Relaxed structures from a DFT study of the reaction SnCl2(g) → SnCl2* (addition to dangling bonds; the Sn atom bridges the two sites) at two bonded surface atoms (bare Si and bare Si) on otherwise H-covered Si(110)

They can include metastable forms and reference structures, such as a clean host or a free molecule. Learned potentials proposed many of the starting structures, and made any amorphous part.

A slab (Cl2H22Si60Sn), relaxed in r2SCAN+rVV10 with the first 24 atoms held:
85
Lattice="11.5311 0 0 0 10.8716 0 0 0 27.5" pbc="T T F"
H 0 0.499 6
H 3.844 0.499 6
H 7.687 0.499 6
H 1.922 3.578 6
H 5.766 3.578 6
H 9.609 3.578 6
H 0 5.934 6
H 3.844 5.934 6
H 7.687 5.934 6
H 1.922 9.014 6
H 5.766 9.014 6
H 9.609 9.014 6
Si 0 1.359 7.217
Si 3.844 1.359 7.217
Si 7.687 1.359 7.217
Si 1.922 2.718 7.217
Si 5.766 2.718 7.217
Si 9.609 2.718 7.217
Si 0 6.795 7.217
Si 3.844 6.795 7.217
Si 7.687 6.795 7.217
Si 1.922 8.154 7.217
Si 5.766 8.154 7.217
Si 9.609 8.154 7.217
Si 0.001 0 9.128
Si 3.845 0.004 9.139
Si 7.685 0.002 9.127
Si 1.924 4.075 9.127
Si 5.764 4.072 9.139
Si 9.608 4.076 9.129
Si 0.001 5.43 9.126
Si 3.845 5.433 9.128
Si 7.685 5.432 9.128
Si 1.923 9.516 9.13
Si 5.765 9.515 9.13
Si 9.609 9.518 9.126
Si -0.001 1.357 11.047
Si 7.685 1.359 11.045
Si 1.922 2.715 11.044
Si 9.608 2.715 11.046
Si 3.842 6.797 11.04
Si 7.691 6.801 11.038
Si 11.529 6.793 11.04
Si 1.919 8.152 11.045
Si 5.763 8.152 11.045
Si 9.614 8.154 11.038
Si 3.846 1.359 11.072
Si 5.767 2.726 11.077
Si 1.919 4.092 12.946
Si 7.691 10.851 12.946
Si 5.772 4.12 12.984
Si 9.61 4.073 12.966
Si 11.525 5.44 12.962
Si 3.839 5.455 12.966
Si 7.703 5.451 12.958
Si 1.906 9.496 12.975
Si 5.771 9.496 12.974
Si 9.612 9.498 12.964
Si 3.835 10.836 12.987
Si 11.526 10.867 12.965
Si 7.653 1.366 14.823
Si 3.883 1.48 14.781
Si 11.528 1.362 14.874
Si 1.903 2.733 14.857
Si 9.592 2.694 14.87
Si 5.793 2.801 14.92
Si 3.84 6.803 14.887
Si 7.696 6.794 14.879
Si 11.529 6.791 14.884
Si 1.914 8.137 14.89
Si 5.773 8.128 14.886
Si 9.613 8.141 14.883
H 0.012 0.496 16.092
H 7.647 0.509 16.054
H 1.922 3.6 16.069
H 9.573 3.561 16.089
H 3.837 5.911 16.083
H 7.698 5.901 16.081
H 11.522 5.905 16.088
H 1.899 9.022 16.094
H 5.798 9 16.097
H 9.615 9.023 16.09
Cl 4.009 0.521 16.726
Sn 5.718 2.739 17.64
Cl 3.835 4.104 18.205

A slab (Cl2H22Si60Sn), relaxed in r2SCAN+rVV10 with the first 24 atoms held:
85
Lattice="11.5311 0 0 0 10.8716 0 0 0 27.5" pbc="T T F"
H 0 0.499 6
H 3.844 0.499 6
H 7.687 0.499 6
H 1.922 3.578 6
H 5.766 3.578 6
H 9.609 3.578 6
H 0 5.934 6
H 3.844 5.934 6
H 7.687 5.934 6
H 1.922 9.014 6
H 5.766 9.014 6
H 9.609 9.014 6
Si 0 1.359 7.217
Si 3.844 1.359 7.217
Si 7.687 1.359 7.217
Si 1.922 2.718 7.217
Si 5.766 2.718 7.217
Si 9.609 2.718 7.217
Si 0 6.795 7.217
Si 3.844 6.795 7.217
Si 7.687 6.795 7.217
Si 1.922 8.154 7.217
Si 5.766 8.154 7.217
Si 9.609 8.154 7.217
Si 7.685 0.006 9.131
Si 1.924 4.082 9.122
Si 5.767 4.073 9.14
Si 9.61 4.078 9.129
Si 0 5.435 9.128
Si 3.848 5.434 9.13
Si 7.688 5.432 9.128
Si 1.919 9.513 9.131
Si 5.77 9.513 9.129
Si 9.603 9.512 9.133
Si 3.845 10.864 9.126
Si 11.527 10.87 9.13
Si 3.85 1.378 11.035
Si 7.687 1.365 11.049
Si 11.526 1.365 11.044
Si 1.917 2.724 11.04
Si 3.851 6.794 11.047
Si 11.528 6.799 11.041
Si 1.925 8.15 11.047
Si 5.774 8.147 11.041
Si 5.771 2.734 11.086
Si 9.607 2.728 11.052
Si 7.683 6.775 11.055
Si 9.604 8.15 11.052
Si 1.908 4.122 12.927
Si 3.859 10.811 12.938
Si 0.002 0.008 12.96
Si 7.704 0.006 12.962
Si 5.732 4.063 13.045
Si 9.6 4.077 12.98
Si 7.672 5.432 12.996
Si 3.841 5.457 12.981
Si 11.504 5.46 12.971
Si 1.903 9.503 12.971
Si 5.804 9.495 12.963
Si 9.616 9.509 12.971
Si 3.963 1.682 14.452
Si 1.933 2.745 14.842
Si 0.021 1.373 14.87
Si 7.684 1.371 14.862
Si 9.618 2.709 14.891
Si 3.843 6.812 14.898
Si 7.688 6.806 14.9
Si 11.527 6.811 14.894
Si 1.922 8.15 14.889
Si 5.767 8.148 14.886
Si 9.606 8.153 14.888
Si 5.834 2.819 15.122
H 0.061 0.511 16.087
H 7.722 0.483 16.066
H 2.053 3.607 16.051
H 9.615 3.583 16.1
H 0.001 5.92 16.093
H 3.841 5.929 16.1
H 7.694 5.929 16.106
H 9.608 9.039 16.091
H 1.921 9.053 16.08
H 5.756 9.06 16.071
Sn 5.729 2.917 17.974
Cl 3.802 4.348 18.277
Cl 7.46 4.568 18.315
